Relaxed structures from a DFT study of H at the coincidence interface of Rh(111) with β-Si3N4(0001)

They can include metastable forms and reference structures, such as a clean host or a free molecule. Learned potentials proposed many of the starting structures, and made any amorphous part.

A slab (HN96Rh125Si72), relaxed in r2SCAN with the first 67 atoms held:
294
Lattice="13.4368 0 0 -6.7184 11.6366 0 0 0 34" pbc="T T F"
N 11.208 1.063 15.329
N 2.041 1.396 15.323
N 6.912 1.42 15.329
N 4.489 4.951 15.323
N 0.187 5.293 15.323
N 8.804 5.268 15.328
N -2.246 8.872 15.328
N 6.876 9.137 15.328
N 2.033 9.157 15.329
Si 5.164 1.599 15.392
Si -1.199 2.487 15.392
Si 9.484 3.669 15.429
Si -1.53 5.523 15.445
Si 5.546 6.323 15.445
Si 2.751 7.554 15.392
Si 5.152 9.348 15.429
Si -1.201 10.26 15.429
Si -4.018 11.432 15.445
N -2.229 3.907 15.501
N 4.496 7.736 15.501
N -2.269 11.634 15.501
N 2.239 3.88 16.629
N 8.957 0.001 16.717
Si 1.521 2.249 16.732
N -0.155 2.424 16.71
N 4.697 2.535 16.71
Si 4.01 4.074 16.732
Si 1.185 5.317 16.732
N 2.175 6.682 16.71
N -4.48 7.759 16.713
Si 10.708 0.245 16.761
Si 7.87 1.396 16.761
N 9.006 2.753 16.848
Si 8.342 6.039 16.802
N 6.59 6.101 16.846
N -1.86 6.539 16.846
Si -2.683 8.087 16.802
Si 7.775 9.151 16.802
Si 1.574 9.999 16.761
N 4.597 10.22 16.848
N -0.169 10.304 16.848
N -4.733 10.638 16.846
Rh 6.217 4.757 18.527
Rh -0.51 6.887 18.527
Rh -5.709 11.633 18.527
Rh 10.272 2.327 18.563
Rh 8.904 4.658 18.646
Rh -1.767 9.263 18.646
Rh 3.595 9.336 18.563
Rh 6.298 9.356 18.646
Rh -0.433 11.614 18.563
Rh -0.466 2.344 18.696
Rh 4.921 2.306 18.696
Rh 2.261 6.99 18.696
Rh 3.647 0.03 18.823
Rh 8.957 0.001 18.842
Rh 11.728 0.05 18.779
Rh 7.529 2.376 18.779
Rh -1.799 4.586 18.823
Rh -3.114 6.835 18.813
Rh 4.869 7.025 18.823
Rh 7.474 7.038 18.813
Rh 0.896 9.214 18.779
Rh -4.362 9.404 18.813
Rh 2.267 2.317 18.878
Rh 0.871 4.637 18.878
Rh 3.578 4.686 18.878
N 4.478 -0.001 6.501
N -2.242 3.881 6.501
N 4.48 7.76 6.501
N 11.188 1.04 6.7
N 2.023 1.425 6.703
N 6.942 1.414 6.7
N 4.473 4.921 6.702
N 0.22 5.294 6.702
N 8.74 5.308 6.707
N -2.248 8.797 6.707
N 2.022 9.186 6.7
N 6.943 9.172 6.707
Si 5.361 1.446 6.943
Si 12.006 2.394 6.943
Si 2.786 7.801 6.943
Si 2.787 0.04 6.951
Si 9.504 3.922 6.95
Si -1.36 5.326 6.951
Si 5.29 6.275 6.951
Si 5.361 9.204 6.95
Si -1.43 10.151 6.95
N 8.957 0.001 8.094
Si 10.698 0.184 8.064
Si 7.928 1.417 8.063
Si 1.528 2.28 8.064
N 2.239 3.88 8.095
Si 3.98 4.064 8.064
Si 1.209 5.296 8.064
Si 8.245 6.16 8.07
N -4.48 7.759 8.102
Si -2.739 7.942 8.07
Si 7.929 9.175 8.07
Si 1.527 10.039 8.064
N 4.666 2.42 8.158
N -0.239 2.508 8.159
N 9.007 2.833 8.166
N -2.054 6.299 8.169
N 6.48 6.388 8.169
N 2.289 6.712 8.158
N 4.666 10.179 8.166
N -0.239 10.266 8.166
N -4.429 10.59 8.169
N 4.478 0.001 9.572
N 11.225 0.995 9.583
N 1.965 1.418 9.584
N 6.963 1.469 9.582
Si 5.214 1.614 9.627
Si -1.211 2.436 9.627
Si 9.432 3.711 9.636
N -2.241 3.88 9.572
N 4.508 4.875 9.584
N 0.243 5.347 9.584
N 8.684 5.298 9.59
Si -1.506 5.494 9.639
Si 5.508 6.316 9.639
Si 2.713 7.59 9.627
N 4.478 7.759 9.572
N -2.211 8.753 9.59
N 1.965 9.177 9.582
N 6.962 9.226 9.59
Si 5.214 9.372 9.636
Si -1.211 10.194 9.636
Si -4.005 11.467 9.639
N 8.957 0.001 11.034
Si 10.702 0.186 11.024
Si 7.925 1.42 11.024
Si 1.527 2.274 11.025
N 2.239 3.88 11.038
Si 3.985 4.066 11.025
Si 1.204 5.299 11.025
Si 8.246 6.154 11.032
N -4.479 7.759 11.044
Si -2.734 7.946 11.032
Si 7.923 9.177 11.032
Si 1.526 10.035 11.024
N -0.227 2.453 11.05
N 4.707 2.458 11.05
N 8.956 2.85 11.063
N -2.012 6.339 11.067
N 6.493 6.332 11.067
N 2.236 6.729 11.05
N -0.227 10.212 11.063
N 4.707 10.215 11.063
N -4.483 10.606 11.067
N 4.475 -0.001 12.518
N 11.213 1.024 12.472
N 1.995 1.408 12.472
N 6.943 1.444 12.472
Si 5.189 1.607 12.495
Si -1.205 2.461 12.495
Si 9.451 3.693 12.512
N -2.24 3.884 12.518
N 4.501 4.905 12.472
N 0.22 5.326 12.472
N 8.72 5.291 12.48
Si -1.53 5.494 12.52
Si 5.521 6.337 12.52
Si 2.732 7.572 12.495
N 4.481 7.757 12.518
N -2.224 8.787 12.48
N 1.997 9.173 12.472
N 6.939 9.198 12.48
Si 5.189 9.364 12.512
Si -1.205 10.22 12.512
Si -3.993 11.446 12.52
N 8.957 0.001 13.941
Si 10.706 0.185 13.911
Si 7.924 1.424 13.911
Si 1.523 2.269 13.908
N -0.227 2.453 13.924
N 4.707 2.458 13.924
N 2.239 3.88 13.927
Si 3.992 4.066 13.908
Si 1.202 5.305 13.908
Si 8.258 6.146 13.924
N 2.235 6.729 13.924
N -4.48 7.759 13.948
Si -2.733 7.96 13.924
Si 7.91 9.171 13.924
Si 1.524 10.032 13.911
N 8.962 2.844 13.956
N 6.508 6.319 13.964
N -2.008 6.358 13.964
N -0.225 10.221 13.956
N 4.698 10.213 13.956
N -4.502 10.6 13.964
Rh 6.286 1.527 20.85
Rh 11.617 1.544 20.85
Rh 0.889 1.522 20.918
Rh 4.947 3.885 20.921
Rh 0.877 6.22 20.921
Rh 8.922 6.186 20.913
Rh -3.104 8.508 20.912
Rh 2.249 8.555 20.851
Rh 4.915 8.554 20.948
Rh 7.617 8.569 20.913
Rh 3.632 1.539 20.979
Rh 8.952 1.556 20.958
Rh -0.479 3.839 20.979
Rh 2.237 3.874 21.032
Rh 7.598 3.891 20.963
Rh 10.286 3.853 20.951
Rh -1.786 6.184 20.961
Rh 3.564 6.249 20.979
Rh 6.25 6.205 20.963
Rh -0.453 8.509 20.968
Rh 0.888 10.848 20.959
Rh -4.466 10.872 20.964
Rh -1.765 10.853 20.953
Rh 3.591 10.856 20.961
Rh 6.29 10.862 20.967
Rh -0.44 0.772 23.133
Rh 2.243 0.774 23.148
Rh 4.941 0.773 23.139
Rh 7.616 0.775 23.128
Rh 10.304 0.768 23.125
Rh 6.266 3.105 23.133
Rh 8.947 3.105 23.143
Rh 11.637 3.083 23.142
Rh -0.45 5.418 23.146
Rh 4.92 5.428 23.148
Rh 10.29 5.416 23.13
Rh 0.889 7.745 23.139
Rh 3.573 7.767 23.14
Rh 6.268 7.768 23.128
Rh 8.957 7.752 23.092
Rh -3.124 10.074 23.129
Rh -0.451 10.068 23.149
Rh 2.234 10.08 23.134
Rh 4.94 10.086 23.143
Rh 0.886 3.099 23.166
Rh 3.585 3.09 23.165
Rh 2.244 5.432 23.163
Rh 7.595 5.434 23.15
Rh -1.791 7.734 23.152
Rh -5.806 10.091 23.154
Rh 0.89 -0.001 25.322
Rh -0.459 2.318 25.31
Rh 2.241 2.321 25.336
Rh 4.934 2.316 25.31
Rh 7.61 2.316 25.321
Rh 10.293 2.318 25.303
Rh -1.798 4.644 25.323
Rh 0.894 4.648 25.338
Rh 6.268 4.644 25.321
Rh 8.953 4.649 25.317
Rh 3.579 4.651 25.336
Rh -3.143 6.973 25.297
Rh -0.443 6.978 25.324
Rh 2.24 6.989 25.31
Rh 4.923 6.984 25.321
Rh 7.614 6.986 25.295
Rh -4.472 9.298 25.299
Rh -1.788 9.3 25.32
Rh 0.899 9.305 25.332
Rh 3.582 9.31 25.303
Rh 6.271 9.305 25.319
Rh -3.127 11.626 25.324
Rh -0.442 11.627 25.304
Rh 2.239 11.629 25.312
Rh 4.922 11.635 25.323
Rh 0.894 1.548 27.474
Rh 3.585 1.547 27.478
Rh 6.27 1.545 27.47
Rh 8.955 1.546 27.468
Rh 11.641 1.554 27.47
Rh -0.457 3.871 27.479
Rh 2.239 3.874 27.491
Rh 4.926 3.875 27.473
Rh 7.611 3.879 27.475
Rh 10.297 3.877 27.473
Rh -1.793 6.203 27.459
Rh 0.896 6.192 27.469
Rh 3.585 6.206 27.478
Rh 6.274 6.202 27.458
Rh 8.954 6.205 27.458
Rh -3.142 8.528 27.461
Rh -0.479 8.515 27.515
Rh 2.271 8.519 27.508
Rh 4.929 8.532 27.474
Rh 7.616 8.528 27.46
Rh -4.487 10.859 27.46
Rh -1.806 10.864 27.471
Rh 0.896 10.887 27.506
Rh 3.595 10.869 27.467
Rh 6.274 10.859 27.476
H 0.893 9.294 28.442

A slab (HN96Rh125Si72, net moment 1 μB), relaxed in r2SCAN with the first 67 atoms held:
294
Lattice="13.4368 0 0 -6.7184 11.6366 0 0 0 34" pbc="T T F"
N 11.208 1.063 15.329
N 2.041 1.396 15.323
N 6.912 1.42 15.329
N 4.489 4.951 15.323
N 0.187 5.293 15.323
N 8.804 5.268 15.328
N -2.246 8.872 15.328
N 6.876 9.137 15.328
N 2.033 9.157 15.329
Si 5.164 1.599 15.392
Si -1.199 2.487 15.392
Si 9.484 3.669 15.429
Si -1.53 5.523 15.445
Si 5.546 6.323 15.445
Si 2.751 7.554 15.392
Si 5.152 9.348 15.429
Si -1.201 10.26 15.429
Si -4.018 11.432 15.445
N -2.229 3.907 15.501
N 4.496 7.736 15.501
N -2.269 11.634 15.501
N 2.239 3.88 16.629
N 8.957 0.001 16.717
Si 1.521 2.249 16.732
N -0.155 2.424 16.71
N 4.697 2.535 16.71
Si 4.01 4.074 16.732
Si 1.185 5.317 16.732
N 2.175 6.682 16.71
N -4.48 7.759 16.713
Si 10.708 0.245 16.761
Si 7.87 1.396 16.761
N 9.006 2.753 16.848
Si 8.342 6.039 16.802
N 6.59 6.101 16.846
N -1.86 6.539 16.846
Si -2.683 8.087 16.802
Si 7.775 9.151 16.802
Si 1.574 9.999 16.761
N 4.597 10.22 16.848
N -0.169 10.304 16.848
N -4.733 10.638 16.846
Rh 6.217 4.757 18.527
Rh -0.51 6.887 18.527
Rh -5.709 11.633 18.527
Rh 10.272 2.327 18.563
Rh 8.904 4.658 18.646
Rh -1.767 9.263 18.646
Rh 3.595 9.336 18.563
Rh 6.298 9.356 18.646
Rh -0.433 11.614 18.563
Rh -0.466 2.344 18.696
Rh 4.921 2.306 18.696
Rh 2.261 6.99 18.696
Rh 3.647 0.03 18.823
Rh 8.957 0.001 18.842
Rh 11.728 0.05 18.779
Rh 7.529 2.376 18.779
Rh -1.799 4.586 18.823
Rh -3.114 6.835 18.813
Rh 4.869 7.025 18.823
Rh 7.474 7.038 18.813
Rh 0.896 9.214 18.779
Rh -4.362 9.404 18.813
Rh 2.267 2.317 18.878
Rh 0.871 4.637 18.878
Rh 3.578 4.686 18.878
H 2.155 9.729 5.923
N 4.47 0.004 6.508
N 11.18 3.874 6.499
N 4.488 7.767 6.511
Si 2.674 7.545 6.642
N 11.186 1.034 6.697
N 2.018 1.431 6.703
N 6.934 1.404 6.696
N 4.476 4.934 6.713
N 0.202 5.262 6.708
N 8.739 5.315 6.708
N -2.245 8.799 6.715
N 2.015 9.148 6.743
N 6.942 9.204 6.719
Si 5.351 1.453 6.944
Si 12.001 2.393 6.943
Si 9.493 3.926 6.949
Si 5.288 6.297 6.949
Si 2.775 0.045 6.956
Si -1.376 5.319 6.953
Si 5.361 9.173 6.981
Si -1.445 10.16 6.97
N 8.956 0.004 8.066
Si 10.71 0.182 8.069
Si 7.921 1.426 8.061
Si 1.524 2.288 8.066
N 2.234 3.886 8.099
Si 3.975 4.077 8.065
Si 1.2 5.305 8.065
Si 8.24 6.166 8.073
N 2.231 6.746 8.134
N -4.482 7.764 8.106
Si -2.744 7.941 8.076
Si 7.924 9.182 8.076
Si 1.524 10.059 8.127
N 4.665 2.427 8.16
N -0.246 2.501 8.159
N 8.998 2.836 8.165
N -2.061 6.299 8.172
N 6.482 6.389 8.173
N 4.653 10.176 8.174
N -0.238 10.265 8.177
N -4.425 10.594 8.176
N 4.479 0.003 9.575
N 11.22 0.996 9.584
N 1.965 1.422 9.585
N 6.962 1.468 9.58
Si 5.211 1.619 9.627
Si -1.214 2.439 9.628
Si 9.428 3.714 9.637
N 11.19 3.879 9.571
N 4.503 4.879 9.587
N 0.234 5.342 9.587
N 8.683 5.3 9.591
Si -1.51 5.493 9.641
Si 5.508 6.319 9.638
Si 2.716 7.582 9.576
N 4.48 7.756 9.57
N -2.212 8.753 9.594
N 1.97 9.18 9.578
N 6.958 9.232 9.596
Si 5.206 9.367 9.641
Si -1.218 10.195 9.649
Si -4.008 11.472 9.643
N 8.955 0 11.025
Si 10.702 0.184 11.027
Si 7.924 1.422 11.024
Si 1.526 2.279 11.026
N 2.236 3.884 11.039
Si 3.982 4.071 11.026
Si 1.204 5.309 11.02
Si 8.244 6.155 11.034
N 2.236 6.738 11.029
N 8.955 7.76 11.046
Si -2.738 7.944 11.036
Si 7.92 9.179 11.035
Si 1.527 10.032 11.03
N -0.229 2.453 11.051
N 4.707 2.461 11.051
N 8.953 2.85 11.063
N -2.017 6.338 11.069
N 6.493 6.331 11.068
N -0.226 10.21 11.068
N 4.701 10.214 11.068
N -4.484 10.608 11.069
N 4.475 0 12.518
N 11.211 1.025 12.472
N 1.995 1.41 12.473
N 6.943 1.443 12.471
Si 5.188 1.608 12.495
Si -1.206 2.462 12.495
Si 9.451 3.694 12.513
N -2.24 3.884 12.517
N 4.5 4.906 12.473
N 0.221 5.332 12.471
N 8.719 5.291 12.48
Si -1.529 5.495 12.521
Si 5.521 6.338 12.52
Si 2.733 7.568 12.481
N 4.482 7.757 12.517
N -2.224 8.787 12.482
N 1.998 9.171 12.47
N 6.938 9.201 12.482
Si 5.188 9.363 12.515
Si -1.207 10.219 12.517
Si -3.994 11.447 12.522
N 8.957 0 13.937
Si 10.705 0.185 13.911
Si 7.924 1.423 13.91
Si 1.523 2.271 13.909
N -0.227 2.453 13.924
N 4.707 2.459 13.924
N 2.238 3.881 13.928
Si 3.991 4.067 13.908
Si 1.202 5.308 13.906
Si 8.257 6.146 13.924
N 2.237 6.731 13.919
N -4.48 7.759 13.948
Si -2.734 7.959 13.925
Si 7.91 9.171 13.925
Si 1.525 10.03 13.911
N 8.962 2.843 13.956
N 6.508 6.32 13.964
N -2.009 6.358 13.965
N -0.224 10.22 13.957
N 4.697 10.213 13.957
N -4.502 10.6 13.965
Rh 11.618 1.544 20.849
Rh 2.249 8.556 20.85
Rh 0.89 1.524 20.922
Rh 6.286 1.527 20.85
Rh 4.947 3.885 20.922
Rh 0.877 6.217 20.921
Rh 8.921 6.185 20.914
Rh -3.104 8.508 20.913
Rh 4.916 8.554 20.949
Rh 7.617 8.569 20.913
Rh 3.631 1.54 20.979
Rh 8.952 1.556 20.958
Rh -0.479 3.837 20.979
Rh 2.238 3.872 21.032
Rh 7.598 3.891 20.963
Rh 10.287 3.852 20.952
Rh -1.786 6.184 20.962
Rh 3.565 6.249 20.979
Rh 6.25 6.205 20.964
Rh -0.454 8.508 20.964
Rh 0.889 10.849 20.957
Rh -4.467 10.873 20.963
Rh -1.767 10.855 20.953
Rh 3.593 10.857 20.961
Rh 6.292 10.863 20.966
Rh -0.441 0.771 23.133
Rh 2.244 0.773 23.149
Rh 4.942 0.772 23.14
Rh 7.616 0.775 23.129
Rh 10.303 0.767 23.128
Rh 6.266 3.104 23.134
Rh 8.947 3.104 23.144
Rh 11.637 3.083 23.143
Rh -0.449 5.42 23.149
Rh 4.921 5.428 23.148
Rh 10.289 5.416 23.131
Rh 0.89 7.746 23.134
Rh 3.574 7.767 23.14
Rh 6.268 7.768 23.129
Rh 8.957 7.752 23.093
Rh -3.122 10.074 23.131
Rh -0.45 10.068 23.144
Rh 2.234 10.079 23.129
Rh 4.938 10.086 23.145
Rh 0.886 3.099 23.166
Rh 3.585 3.09 23.167
Rh 2.244 5.433 23.165
Rh 7.595 5.434 23.152
Rh -1.791 7.733 23.152
Rh -5.806 10.091 23.155
Rh -0.458 2.318 25.312
Rh 2.241 2.321 25.338
Rh 4.934 2.316 25.312
Rh 7.611 2.316 25.323
Rh 10.294 2.318 25.304
Rh -1.798 4.643 25.324
Rh 0.894 4.646 25.338
Rh 3.58 4.65 25.336
Rh 6.268 4.643 25.323
Rh 8.954 4.648 25.319
Rh -3.144 6.972 25.298
Rh -0.443 6.977 25.323
Rh 2.241 6.987 25.311
Rh 4.925 6.983 25.323
Rh 7.614 6.986 25.297
Rh -4.472 9.298 25.3
Rh -1.789 9.3 25.32
Rh 0.9 9.304 25.324
Rh 3.584 9.31 25.304
Rh 6.272 9.305 25.32
Rh -5.828 11.635 25.324
Rh -3.129 11.627 25.324
Rh -0.444 11.628 25.304
Rh 2.239 11.63 25.312
Rh 4.924 11.635 25.324
Rh 0.895 1.548 27.476
Rh 3.587 1.544 27.479
Rh 6.271 1.544 27.472
Rh 8.955 1.545 27.47
Rh 11.64 1.551 27.471
Rh -0.455 3.874 27.481
Rh 2.239 3.876 27.492
Rh 4.926 3.875 27.475
Rh 7.612 3.878 27.477
Rh 10.298 3.877 27.475
Rh -1.791 6.205 27.46
Rh 0.896 6.205 27.474
Rh 3.584 6.209 27.479
Rh 6.272 6.202 27.46
Rh 8.956 6.206 27.46
Rh -3.138 8.528 27.462
Rh -0.449 8.528 27.479
Rh 2.243 8.533 27.471
Rh 4.927 8.532 27.475
Rh 7.617 8.529 27.463
Rh -4.483 10.858 27.462
Rh -1.791 10.856 27.476
Rh 0.899 10.858 27.471
Rh 3.581 10.862 27.472
Rh 6.271 10.859 27.478
